Relaxed structures from a DFT study of Si on N's site next to a vacancy of N in Si3N4 (P63/m)

They can include metastable forms and reference structures, such as a clean host or a free molecule. Learned potentials proposed many of the starting structures, and made any amorphous part.

A periodic cell (N94Si73, charge -1, net moment 1 μB), relaxed in HSE06:
167
Lattice="0 -13.173 0 11.4082 -6.5865 0 -3.8027 6.5865 11.6245" pbc="T T T"
Si 11.168 -17.121 0.72
N 8.61 -15.351 0.727
Si 5.385 -14.67 0.724
Si 10.033 -14.362 0.726
N 5.211 -12.952 0.716
N 9.022 -11.398 0.726
N 1.359 -11.216 0.721
Si 7.498 -10.47 0.72
N -0.005 -8.821 0.724
N 4.757 -8.738 0.724
Si 9.108 -8.737 0.721
Si 1.593 -8.159 0.729
Si 6.109 -7.561 0.724
Si 8.287 -6.754 0.722
N 1.477 -6.43 0.737
N 5.198 -4.518 0.729
Si 3.596 -3.884 0.734
N 1.032 -2.229 0.724
N 3.793 -2.17 0.73
Si 2.397 -1.158 0.726
N 6.608 -10.976 2.145
N 10.378 -17.596 2.197
Si 7.798 -15.819 2.194
N 6.225 -15.101 2.174
N 2.362 -13.382 2.176
N 10.044 -13.437 2.197
Si 5.203 -11.998 2.154
Si 2.207 -11.656 2.172
Si 9.858 -11.722 2.188
N 3.801 -10.989 2.169
Si 4.004 -9.271 2.173
N 10.052 -8.763 2.227
N 2.405 -8.602 2.198
Si 1.437 -5.481 2.186
Si 5.966 -5.01 2.212
N 0.049 -4.471 2.181
N 2.804 -4.409 2.192
Si 0.252 -2.759 2.192
N 5.832 -6.717 2.274
Si 8.936 -5.405 2.308
N 7.561 -4.337 2.284
N 7.584 -8.736 3.51
N 8.62 -15.339 3.646
Si 5.391 -14.679 3.628
N 5.226 -12.952 3.603
N 1.374 -11.215 3.631
N 8.978 -11.232 3.617
Si -0.209 -10.514 3.644
Si 7.406 -10.474 3.589
N 4.811 -8.817 3.645
Si 1.596 -8.133 3.65
Si 9.206 -8.107 3.6
Si 6.147 -7.72 3.618
N 1.032 -2.201 3.635
N 3.794 -2.167 3.638
Si 2.407 -1.148 3.631
Si 10.04 -14.355 3.652
N 0.007 -8.804 3.663
N 1.451 -6.405 3.652
N 9.057 -6.382 3.742
N 5.179 -4.518 3.685
Si 3.585 -3.881 3.657
Si 5.198 -12.006 5.043
N 6.594 -10.97 5.048
Si 2.208 -11.658 5.084
N 3.8 -10.993 5.081
Si 4.01 -9.282 5.093
N 2.427 -8.576 5.105
N -1.397 -6.8 5.093
N 6.168 -6.785 5.087
Si 1.389 -5.435 5.091
Si -1.594 -5.076 5.074
Si 6.009 -5.052 5.101
N -0.001 -4.405 5.074
N 2.775 -4.394 5.104
N 7.611 -4.397 5.132
Si 0.201 -2.687 5.078
Si 7.811 -2.679 5.091
N -1.387 -1.989 5.077
N 6.229 -1.967 5.079
N 2.373 -0.209 5.085
N -1.017 2.19 5.108
Si 9 -5.43 5.155
N 8.617 -15.348 6.544
N 5.231 -12.965 6.478
N 1.373 -11.195 6.53
N 8.977 -11.207 6.523
Si 7.401 -10.485 6.505
N 4.822 -8.768 6.538
N 7.606 -8.771 6.493
Si 1.597 -8.104 6.549
Si 9.202 -8.11 6.529
Si -1.386 -7.745 6.546
Si 6.219 -7.738 6.527
N 1.43 -6.377 6.547
N 1.011 -2.186 6.53
Si 5.397 -1.517 6.532
Si 2.406 -1.155 6.539
Si -0.207 -10.487 6.55
N 0.003 -8.773 6.558
N 9.032 -6.387 6.587
N 5.172 -4.614 6.558
Si 3.592 -3.901 6.556
N 3.799 -2.184 6.559
Si 5.2 -12.014 7.913
N 3.81 -10.982 7.952
N 6.592 -10.982 7.951
Si 4.013 -9.265 7.989
N 2.434 -8.546 7.999
N -1.426 -6.793 7.992
N 6.207 -6.799 7.985
Si 1.394 -5.422 7.996
Si -1.596 -5.072 7.979
Si 6.01 -5.074 8.003
N -0.004 -4.41 7.969
N 2.789 -4.385 8.013
N 7.604 -4.402 8.016
Si 0.203 -2.699 7.978
Si 7.805 -2.684 7.994
N -1.381 -2 7.977
N 6.216 -1.987 7.985
N 2.362 -0.201 7.982
Si -2.415 1.152 8.024
Si 2.209 1.534 7.983
N -1.028 2.193 7.998
N 5.256 0.205 9.325
Si 7.397 -10.513 9.419
N 4.821 -8.753 9.434
N 7.612 -8.803 9.406
Si 1.59 -8.09 9.446
Si 6.238 -7.767 9.424
Si -1.394 -7.734 9.447
N 1.422 -6.364 9.446
N -2.428 -4.628 9.432
N 1.006 -2.233 9.426
Si -2.207 -1.548 9.433
N 1.378 2.07 9.399
Si -0.216 2.707 9.439
N -2.771 4.389 9.438
N -0.007 -8.752 9.452
N 5.173 -4.646 9.46
Si 3.601 -3.889 9.475
Si 5.402 -1.52 9.464
Si 2.342 -1.135 9.452
N -2.351 0.178 9.454
N 3.78 -2.151 9.553
Si 5.135 -11.993 10.761
N 3.76 -10.923 10.796
N 6.248 -2.176 10.839
N 2.029 -0.133 10.797
N 6.577 -11.009 10.868
Si 3.996 -9.232 10.884
N 2.424 -8.512 10.9
N 6.241 -6.85 10.88
N -1.441 -6.794 10.899
Si 1.399 -5.412 10.9
Si -1.597 -5.069 10.894
Si 6.055 -5.135 10.888
N 7.654 -4.47 10.903
N -0.003 -4.403 10.892
N 2.804 -4.39 10.919
Si 0.201 -2.686 10.9
N -1.399 -2.018 10.885
Si -2.366 1.106 10.914
Si 2.165 1.575 10.871
N -0.998 2.177 10.902
Si -3.551 3.828 10.881

A periodic cell (N94Si73), relaxed in HSE06:
167
Lattice="0 -13.173 0 11.4082 -6.5865 0 -3.8027 6.5865 11.6245" pbc="T T T"
Si 9.969 -6.118 0.55
N 8.595 -15.345 0.712
Si 5.362 -14.673 0.718
Si 10.026 -14.377 0.72
N 5.187 -12.953 0.703
N 8.995 -11.211 0.712
Si 7.41 -10.497 0.694
N -0.052 -8.918 0.713
N 7.647 -8.766 0.702
N 4.831 -8.746 0.72
Si 9.316 -8.28 0.68
Si 1.555 -8.2 0.733
Si 6.253 -7.733 0.717
N 1.404 -6.46 0.742
N 5.197 -4.601 0.723
Si 3.598 -3.913 0.735
N 0.997 -2.196 0.718
N 3.778 -2.191 0.731
Si 2.39 -1.15 0.736
N 1.441 -11.154 0.802
Si -0.203 -10.66 0.986
Si 5.204 -12.008 2.145
N 6.606 -10.99 2.137
Si 7.798 -15.809 2.181
N 6.214 -15.12 2.154
N 2.377 -13.375 2.199
N 10.026 -13.406 2.165
Si 9.837 -11.676 2.165
Si 2.253 -11.643 2.239
N 3.836 -10.965 2.197
Si 4.025 -9.248 2.179
N 10.033 -8.691 2.219
N 2.42 -8.581 2.192
N 6.241 -6.779 2.167
Si 1.406 -5.471 2.173
Si 6.013 -5.055 2.184
N 0.029 -4.437 2.168
N 2.795 -4.427 2.177
N 7.57 -4.338 2.236
Si 0.236 -2.727 2.194
Si 8.992 -5.303 2.344
N 10.352 -17.39 2.47
N 8.614 -15.304 3.632
Si 5.387 -14.694 3.608
Si 10.036 -14.314 3.645
N 5.216 -12.97 3.577
N 8.994 -11.228 3.613
Si 7.423 -10.495 3.58
N 7.618 -8.779 3.606
N 4.827 -8.735 3.627
Si 9.209 -8.104 3.635
Si 6.246 -7.731 3.626
N 1.452 -6.372 3.641
N 5.169 -4.627 3.636
Si 3.59 -3.917 3.636
N 1.03 -2.193 3.641
N 3.799 -2.198 3.63
Si 2.42 -1.158 3.646
N 1.401 -11.178 3.689
N 0.041 -8.717 3.729
Si 1.629 -8.084 3.657
N 9.026 -6.375 3.719
Si -0.155 -10.415 3.819
Si 5.198 -12.012 5.005
N 6.597 -10.99 5.005
N 6.225 -1.997 5.046
Si 2.232 -11.651 5.126
N 3.822 -10.971 5.08
Si 4.03 -9.252 5.083
N 2.45 -8.547 5.106
N -1.405 -6.784 5.098
N 6.208 -6.785 5.079
Si 1.385 -5.426 5.086
Si -1.584 -5.066 5.082
Si 6.023 -5.061 5.085
N 0.005 -4.39 5.082
N 2.783 -4.408 5.088
N 7.621 -4.388 5.106
Si 0.21 -2.677 5.094
Si 7.822 -2.67 5.076
N -1.369 -1.972 5.094
N 2.386 -0.207 5.099
Si 9.006 -5.429 5.16
N -1.008 2.193 5.202
N 5.201 -12.998 6.409
Si 7.405 -10.485 6.447
N 8.626 -15.344 6.53
N 8.981 -11.194 6.522
N 7.609 -8.774 6.5
N 4.827 -8.749 6.535
Si 1.591 -8.099 6.547
Si 9.199 -8.112 6.544
Si 6.233 -7.736 6.529
N 1.394 -6.375 6.536
N 5.175 -4.621 6.536
Si 3.587 -3.919 6.539
N 3.794 -2.204 6.533
Si 5.389 -1.544 6.489
Si 2.415 -1.161 6.548
N 1.385 -11.192 6.571
Si -0.202 -10.492 6.63
N 0.001 -8.775 6.589
Si -1.383 -7.733 6.551
N 9.028 -6.391 6.59
N 1.008 -2.178 6.554
Si 5.174 -12.035 7.818
N 6.56 -11.007 7.821
N 6.228 -2.001 7.934
N 3.808 -10.977 7.953
Si 4.006 -9.255 7.977
N 2.421 -8.551 7.998
N -1.436 -6.783 8.005
N 6.212 -6.794 7.982
Si 1.346 -5.424 7.985
Si -1.654 -5.058 8.014
Si 6.015 -5.073 7.985
N -0.044 -4.391 8.014
N 2.762 -4.416 7.984
N 7.609 -4.404 8.006
Si 0.192 -2.678 8.003
Si 7.817 -2.688 7.974
N -1.405 -2.006 8.002
N 2.389 -0.206 7.995
Si -2.423 1.132 8.038
Si 2.216 1.519 8.011
N -1.024 2.162 8.053
N 5.195 0.18 9.236
Si 7.199 -10.547 9.37
N 7.541 -8.831 9.433
N 4.79 -8.724 9.431
Si 1.568 -8.094 9.437
Si 6.21 -7.739 9.434
N 1.378 -6.373 9.433
N 5.161 -4.662 9.436
Si 3.587 -3.928 9.43
N 3.794 -2.211 9.425
Si -2.26 -1.587 9.449
Si 5.389 -1.546 9.381
Si 2.426 -1.156 9.444
N -2.777 4.391 9.429
N -0.017 -8.781 9.47
Si -1.398 -7.735 9.455
N -2.556 -4.649 9.478
N 1.005 -2.16 9.452
N -2.401 0.149 9.466
N 1.372 1.969 9.457
Si -0.214 2.67 9.486
Si 5.265 -11.749 10.46
N 3.789 -10.899 10.796
N 6.216 -2.171 10.784
Si 3.968 -9.196 10.879
N 2.394 -8.514 10.894
N -1.45 -6.781 10.912
N 6.208 -6.82 10.903
Si 1.355 -5.422 10.879
Si 6.025 -5.09 10.885
Si -1.638 -5.048 10.916
N 7.633 -4.456 10.9
N -0.03 -4.387 10.888
N 2.771 -4.408 10.884
Si 0.199 -2.673 10.899
Si 7.843 -2.747 10.864
N -1.411 -2.025 10.9
N 2.437 -0.193 10.896
Si -2.407 1.085 10.92
Si 2.235 1.532 10.895
N -1.019 2.141 10.927

A periodic cell (N94Si73, charge -2), relaxed in HSE06:
167
Lattice="0 -13.173 0 11.4082 -6.5865 0 -3.8027 6.5865 11.6245" pbc="T T T"
Si 10.145 -6.275 0.529
N 8.625 -15.319 0.715
Si 5.382 -14.692 0.725
Si 10.044 -14.308 0.74
N 5.189 -12.97 0.717
N 8.983 -11.22 0.72
Si -0.234 -10.459 0.713
Si 7.387 -10.539 0.707
N 4.816 -8.762 0.722
N 7.579 -8.831 0.703
Si 9.217 -8.251 0.657
Si 6.236 -7.754 0.714
N 1.48 -6.378 0.739
N 5.212 -4.606 0.72
Si 3.616 -3.915 0.726
N 1.007 -2.216 0.714
N 3.79 -2.194 0.734
Si 2.39 -1.157 0.735
N 1.44 -11.107 0.792
N 0.026 -8.696 0.82
Si 1.604 -8.106 0.757
Si 7.844 -15.84 2.177
N 6.238 -15.144 2.163
N 2.38 -13.372 2.191
N 9.988 -13.361 2.197
Si 5.189 -12.02 2.162
Si 2.218 -11.629 2.208
Si 9.826 -11.642 2.185
N 3.827 -10.974 2.207
N 6.601 -11.019 2.166
Si 4.028 -9.259 2.188
N 9.989 -8.733 2.205
N 2.461 -8.536 2.21
N 6.221 -6.791 2.164
Si 1.416 -5.432 2.177
Si 9.117 -5.323 2.227
Si 6.056 -5.059 2.174
N 0.026 -4.42 2.177
N 2.812 -4.407 2.181
N 7.628 -4.375 2.202
Si 0.205 -2.706 2.18
N 10.371 -17.295 2.328
N 8.618 -15.301 3.643
Si 5.401 -14.7 3.611
N 5.216 -12.978 3.597
N 8.986 -11.208 3.641
Si 7.411 -10.487 3.608
N 4.84 -8.752 3.637
N 7.614 -8.77 3.616
Si 9.211 -8.093 3.61
Si 6.243 -7.732 3.626
N 1.452 -6.354 3.637
N 5.193 -4.619 3.627
Si 3.61 -3.911 3.634
N 1.017 -2.181 3.632
N 3.804 -2.192 3.633
Si 2.416 -1.154 3.635
Si 10.038 -14.302 3.652
N 1.391 -11.172 3.671
Si -0.174 -10.404 3.714
N 0.044 -8.697 3.747
Si 1.628 -8.07 3.656
N 9.071 -6.361 3.672
Si 5.198 -12.012 5.028
N 6.591 -10.984 5.038
Si 2.218 -11.648 5.105
N 3.814 -10.975 5.077
Si 4.031 -9.258 5.088
N 2.456 -8.536 5.107
N -1.414 -6.776 5.112
N 6.204 -6.785 5.082
Si 1.382 -5.419 5.086
Si 9.02 -5.424 5.111
Si -1.595 -5.057 5.104
Si 6.03 -5.061 5.083
N 0.001 -4.386 5.089
N 2.79 -4.408 5.083
N 7.624 -4.389 5.1
Si 0.198 -2.671 5.085
Si 7.825 -2.671 5.079
N -1.379 -1.968 5.088
N 6.225 -1.999 5.057
N 2.376 -0.208 5.092
N -1.005 2.212 5.144
N 5.205 -12.991 6.432
N 8.624 -15.345 6.538
N 8.974 -11.193 6.544
Si 7.389 -10.493 6.511
N 4.826 -8.753 6.54
N 7.605 -8.775 6.513
Si 1.592 -8.101 6.547
Si 9.192 -8.11 6.54
Si 6.231 -7.741 6.535
N 1.386 -6.376 6.533
N 5.173 -4.625 6.534
Si 3.585 -3.921 6.542
N 0.998 -2.186 6.55
N 3.786 -2.204 6.533
Si 5.384 -1.535 6.498
Si 2.402 -1.163 6.543
N 1.38 -11.193 6.556
Si -0.207 -10.49 6.585
N 0.001 -8.773 6.589
Si -1.384 -7.731 6.559
N 9.034 -6.382 6.561
Si 5.19 -12.039 7.871
N 3.803 -10.984 7.947
N 6.571 -11.012 7.892
N 6.215 -2.023 7.932
Si 4.015 -9.27 7.986
N 2.428 -8.553 7.996
N -1.437 -6.786 8.013
N 6.207 -6.797 7.985
Si 1.328 -5.433 7.989
Si -1.68 -5.059 8.045
Si 6.012 -5.078 7.987
N -0.058 -4.397 8.02
N 2.753 -4.436 7.977
N 7.609 -4.408 8.002
Si 0.177 -2.682 8.005
Si 7.809 -2.689 7.98
N -1.415 -1.999 8.005
N 2.352 -0.215 7.987
Si -2.419 1.131 8.019
Si 2.218 1.514 7.998
N -1.017 2.162 8.026
N 5.073 0.102 9.222
N 4.792 -8.731 9.437
Si 1.581 -8.108 9.444
Si 6.214 -7.742 9.449
N 1.372 -6.388 9.434
N 5.15 -4.669 9.428
Si 3.567 -3.958 9.435
N 3.758 -2.251 9.42
N 0.996 -2.176 9.449
Si 5.352 -1.584 9.381
Si 2.417 -1.167 9.439
N -2.788 4.398 9.435
N -0.01 -8.784 9.461
N 7.53 -8.835 9.464
Si -1.397 -7.738 9.464
N -2.56 -4.661 9.506
Si -2.281 -1.591 9.465
N -2.399 0.158 9.457
N 1.388 1.971 9.451
Si -0.199 2.67 9.463
Si 7.142 -10.594 9.581
Si 5.32 -11.862 10.502
N 3.826 -10.942 10.825
N 6.165 -2.242 10.771
Si 4.004 -9.237 10.893
N 2.415 -8.539 10.898
N -1.424 -6.79 10.918
N 6.189 -6.788 10.898
Si 1.337 -5.442 10.888
Si -1.655 -5.05 10.939
Si 6.02 -5.066 10.886
N 2.766 -4.46 10.888
N -0.032 -4.397 10.888
N 7.635 -4.447 10.896
Si 0.188 -2.682 10.901
Si 7.811 -2.733 10.869
N -1.397 -1.989 10.909
N 2.406 -0.211 10.893
Si -2.392 1.116 10.904
Si 2.262 1.523 10.892
N -1 2.158 10.905

A periodic cell (N94Si73, charge -2), relaxed in HSE06:
167
Lattice="0 -13.173 0 11.4082 -6.5865 0 -3.8027 6.5865 11.6245" pbc="T T T"
N 0.028 -8.695 0.636
N 8.624 -15.318 0.735
Si 5.386 -14.689 0.716
Si 10.045 -14.309 0.712
N 5.191 -12.968 0.706
N 8.981 -11.219 0.725
N 1.441 -11.108 0.663
Si -0.233 -10.459 0.74
Si 7.385 -10.539 0.722
N 4.82 -8.764 0.732
N 7.579 -8.832 0.735
Si 1.606 -8.106 0.711
Si 6.237 -7.753 0.736
N 1.484 -6.378 0.742
N 5.218 -4.603 0.741
N 1.009 -2.211 0.744
N 3.795 -2.191 0.733
Si 2.394 -1.155 0.724
Si 9.216 -8.25 0.794
Si 3.621 -3.911 0.752
Si 10.145 -6.274 0.928
Si 2.149 -11.636 2.142
Si 7.806 -15.822 2.183
N 6.218 -15.123 2.172
N 2.382 -13.375 2.167
N 9.993 -13.375 2.177
Si 5.141 -12.03 2.166
Si 9.825 -11.653 2.183
N 3.773 -10.984 2.181
N 6.569 -11.046 2.164
Si 3.994 -9.27 2.177
N 2.408 -8.578 2.18
N 6.21 -6.795 2.181
Si 1.414 -5.468 2.196
Si 6.067 -5.061 2.193
N 0.032 -4.446 2.187
N 2.806 -4.425 2.197
Si 0.208 -2.731 2.212
N 9.971 -8.825 2.304
N 7.631 -4.354 2.261
Si 9.124 -5.274 2.581
Si -0.461 -10.595 3.502
N 8.592 -15.316 3.644
Si 5.384 -14.694 3.63
Si 10.016 -14.331 3.626
N 5.175 -12.975 3.622
N 8.955 -11.254 3.636
N 1.245 -11.248 3.578
Si 7.372 -10.541 3.614
N -0.075 -8.836 3.614
N 4.802 -8.761 3.626
N 7.565 -8.834 3.638
Si 1.523 -8.179 3.62
Si 6.223 -7.75 3.634
N 1.408 -6.429 3.64
N 5.191 -4.612 3.636
Si 3.605 -3.915 3.641
N 1.02 -2.19 3.645
N 3.793 -2.196 3.636
Si 2.408 -1.15 3.622
Si 9.159 -8.165 3.694
N 8.875 -6.48 3.861
Si 2.128 -11.645 5.039
Si 5.135 -12.02 5.068
N 3.748 -10.983 5.051
N 6.556 -11.019 5.064
Si 3.986 -9.268 5.071
N 2.39 -8.59 5.077
N -1.397 -6.8 5.088
N 6.154 -6.794 5.084
Si 1.385 -5.457 5.076
Si -1.59 -5.08 5.075
Si 6.016 -5.068 5.091
N 0.007 -4.409 5.075
N 2.787 -4.425 5.085
N 7.603 -4.393 5.143
Si 0.209 -2.689 5.098
Si 7.811 -2.68 5.096
N -1.379 -2.012 5.141
N 6.222 -1.969 5.083
N 2.368 -0.201 5.076
Si 8.99 -5.448 5.213
N -1.032 2.161 5.191
N 8.613 -15.333 6.548
N 5.196 -12.963 6.519
N 1.377 -11.198 6.546
N 8.979 -11.208 6.517
Si 7.392 -10.497 6.491
N 4.806 -8.764 6.52
N 7.602 -8.78 6.506
Si 1.585 -8.12 6.536
Si -1.382 -7.745 6.54
Si 6.215 -7.742 6.527
N 1.426 -6.391 6.536
N 5.176 -4.602 6.538
Si 3.59 -3.906 6.535
N 1.034 -2.186 6.541
N 3.799 -2.19 6.531
Si 5.392 -1.513 6.538
Si 2.421 -1.144 6.532
Si -0.21 -10.497 6.571
N -0.003 -8.777 6.562
Si 9.197 -8.11 6.575
N 9.007 -6.393 6.655
N 6.6 -10.967 7.937
Si 5.212 -12.008 7.973
N 3.821 -10.972 7.981
Si 4.02 -9.256 7.986
N 2.427 -8.567 7.986
N -1.407 -6.79 7.991
N 6.181 -6.777 7.968
Si 1.39 -5.435 7.981
Si -1.587 -5.063 7.971
Si 6.017 -5.056 7.986
N 0.012 -4.395 7.967
N 2.788 -4.406 7.989
N 7.61 -4.38 8.022
Si 0.23 -2.679 7.995
Si 7.809 -2.662 8.002
N -1.344 -1.97 8.008
N 6.226 -1.962 7.988
N 2.396 -0.199 7.99
Si 2.229 1.529 7.987
N -1.006 2.197 8.044
Si -2.405 1.179 8.057
N 7.651 -8.695 9.338
Si 7.433 -10.403 9.364
N 4.815 -8.717 9.425
Si 1.604 -8.109 9.443
Si -1.379 -7.737 9.449
Si 6.234 -7.716 9.427
N 1.419 -6.386 9.428
N -2.411 -4.588 9.406
N 5.177 -4.621 9.434
Si 3.603 -3.903 9.44
N 1.043 -2.176 9.443
N 3.809 -2.187 9.438
Si -2.172 -1.484 9.449
Si 2.439 -1.145 9.447
N 5.262 0.225 9.41
N 0.01 -8.772 9.461
Si 5.407 -1.506 9.466
N -2.345 0.232 9.491
N 1.4 1.973 9.455
Si -0.183 2.682 9.475
N -2.785 4.419 9.456
N 6.571 -10.708 10.75
Si 5.316 -11.908 10.855
N 3.828 -10.961 10.882
Si 4.043 -9.253 10.895
N 2.44 -8.549 10.897
N -1.416 -6.783 10.893
N 6.184 -6.773 10.88
Si 1.385 -5.437 10.878
Si 6.025 -5.053 10.89
Si -1.585 -5.042 10.87
N 0.024 -4.389 10.854
N 2.796 -4.434 10.882
N 7.633 -4.416 10.915
Si 0.228 -2.676 10.893
Si 7.812 -2.701 10.903
N 6.185 -2.146 10.871
N -1.338 -1.954 10.888
N 2.418 -0.205 10.91
Si -2.382 1.161 10.937
Si 2.257 1.529 10.907
N -0.986 2.187 10.927
